Relaxed surfaces of ScTi3N4 (R-3m)

Miller indices refer to the conventional cell with roughly a = 3.0 Å, c = 29.7 Å. A slab's termination, or an adsorbate's site, needn't be the most stable one. Unless it was free, the lattice is the bulk crystal's, which may come from another functional.

A (01-15) slab (40 N, 10 Sc and 30 Ti atoms), relaxed in r2SCAN:
80
Lattice="6.0672 0 0 1.5168 10.8383 0 0 0 26.9161" pbc="T T F"
Sc 1.518 10.364 7.287
N 2.948 9.036 7.682
N 6.154 9.039 7.685
Ti 4.551 7.77 8.142
Ti 1.517 7.649 8.215
N 3.045 6.269 8.362
N 6.056 6.271 8.357
Ti 4.554 4.899 8.838
Ti 1.512 4.859 8.852
N 3.033 3.4 8.956
N 6.066 3.42 8.957
N 6.067 0.5 9.294
Ti 1.543 2.036 9.397
Ti 4.524 2.046 9.393
N 3.033 0.602 9.587
Sc 3.065 9.847 9.736
Sc 6.036 9.85 9.736
N 1.517 8.186 10.102
N 4.55 8.215 10.065
Ti 3.042 6.726 10.486
Ti 6.057 6.73 10.482
N 1.516 5.286 10.795
N 4.552 5.287 10.791
Ti 3.037 3.832 11.101
Ti 6.064 3.838 11.122
N 1.513 2.369 11.369
N 4.554 2.367 11.369
Ti 6.066 0.891 11.615
Ti 3.034 0.89 11.682
N 3.034 10.295 11.942
N 6.067 10.294 11.943
Sc 1.516 8.726 12.222
Sc 4.551 8.725 12.225
N 3.034 7.151 12.552
N 6.067 7.153 12.551
Ti 1.522 5.687 12.843
Ti 4.545 5.688 12.842
N 3.033 4.237 13.191
N 6.067 4.237 13.183
Ti 1.517 2.766 13.458
Ti 4.55 2.766 13.458
N 3.034 1.295 13.733
N 6.068 1.294 13.725
Ti 3.028 10.683 14.073
Ti 6.072 10.681 14.074
N 1.517 9.219 14.364
N 4.55 9.217 14.365
Sc 3.034 7.644 14.694
Sc 6.066 7.645 14.691
N 1.516 6.075 14.974
N 4.551 6.076 14.974
Ti 6.067 4.642 15.234
Ti 3.034 4.64 15.301
N 1.52 3.163 15.548
N 4.547 3.164 15.547
Ti 3.037 1.694 15.794
Ti 6.064 1.699 15.815
N 1.518 0.246 16.121
N 4.549 0.244 16.125
Ti 1.508 9.644 16.43
Ti 4.56 9.639 16.434
N 3.034 8.184 16.814
N 6.068 8.155 16.851
Sc 1.485 6.522 17.18
Sc 4.582 6.52 17.18
N 6.067 4.93 17.33
Ti 1.491 3.495 17.519
Ti 4.576 3.486 17.524
N 3.033 5.032 17.622
N 3.034 2.112 17.959
N 6.068 2.131 17.96
Ti 4.547 0.633 18.078
Ti 1.521 0.673 18.064
N 1.505 10.1 18.554
N 4.562 10.099 18.559
Ti 3.034 8.72 18.701
Ti 6.067 8.6 18.775
N 1.603 7.334 19.234
N 4.464 7.331 19.231
Sc 3.033 6.005 19.629

A (0 1 -1 11) slab (48 N, 12 Sc and 36 Ti atoms), relaxed in r2SCAN:
96
Lattice="6.0672 0 0 1.5168 13.8235 0 0 0 26.2055" pbc="T T F"
Ti 6.067 11.042 7.572
N 1.424 12.271 7.68
N 4.642 12.272 7.68
Ti 3.036 13.56 8.008
N 3.033 1.299 8.08
N 6.066 1.299 8.088
Ti 6.066 13.755 8.067
Sc 1.517 2.884 8.362
Sc 4.55 2.923 8.382
N 3.031 4.459 8.643
N 6.07 4.46 8.64
Ti 1.511 5.861 9.05
Ti 4.556 5.872 9.053
N 3.034 7.337 9.097
N 6.068 7.319 9.108
N 6.068 10.292 9.442
Ti 1.543 8.741 9.45
Ti 4.523 8.747 9.452
N 3.033 10.248 9.575
Ti 1.573 11.708 9.733
Ti 4.493 11.708 9.726
N 3.033 13.266 9.952
N 6.068 13.316 9.969
Sc 3.025 1.058 10.3
Sc 6.078 1.052 10.294
N 1.515 2.6 10.527
N 4.553 2.603 10.535
Ti 6.07 4.045 10.784
Ti 3.032 4.054 10.78
N 1.512 5.523 11.018
N 4.556 5.524 11.018
Ti 3.032 6.989 11.262
Ti 6.068 7.007 11.258
N 1.512 8.484 11.434
N 4.556 8.483 11.433
Ti 6.064 10.012 11.57
Ti 3.037 9.937 11.696
N 1.515 11.431 11.86
N 4.553 11.43 11.858
Sc 3.031 12.983 12.134
Sc 6.071 13.008 12.153
N 3.033 0.741 12.447
N 6.068 0.75 12.462
Ti 1.51 2.222 12.675
Ti 4.559 2.228 12.673
N 3.034 3.695 12.865
N 6.067 3.701 12.868
Ti 1.523 5.173 13.104
Ti 4.544 5.175 13.101
N 6.067 6.647 13.338
N 3.033 6.653 13.34
Ti 1.508 8.12 13.533
Ti 4.557 8.126 13.531
N 6.067 9.598 13.744
N 3.034 9.607 13.758
Sc 1.513 11.163 14.052
Sc 4.553 11.188 14.071
N 3.031 12.741 14.347
N 6.069 12.74 14.345
Ti 3.03 0.411 14.509
Ti 6.07 0.336 14.635
N 1.512 1.865 14.773
N 4.555 1.864 14.772
Ti 6.066 3.341 14.947
Ti 3.035 3.359 14.944
N 1.512 4.824 15.187
N 4.555 4.825 15.187
Ti 3.035 6.294 15.425
Ti 6.064 6.303 15.421
N 1.514 7.745 15.67
N 4.552 7.748 15.678
Sc 3.043 9.29 15.905
Sc 6.056 9.296 15.912
N 1.516 10.855 16.236
N 4.551 10.906 16.253
Ti 3.091 12.464 16.479
Ti 6.011 12.463 16.473
N 3.034 0.1 16.63
N 6.067 0.056 16.764
Ti 1.544 1.601 16.754
Ti 4.524 1.607 16.755
N 3.033 3.011 17.109
N 6.067 3.029 17.098
Ti 1.511 4.476 17.153
Ti 4.556 4.487 17.156
N 3.036 5.889 17.563
N 6.064 5.888 17.566
Sc 1.517 7.425 17.823
Sc 4.55 7.464 17.843
N 3.034 9.049 18.125
N 6.068 9.049 18.117
Ti 1.518 10.416 18.139
Ti 4.548 10.611 18.197
N 2.942 11.9 18.526
N 6.16 11.901 18.526
Ti 1.517 13.129 18.634
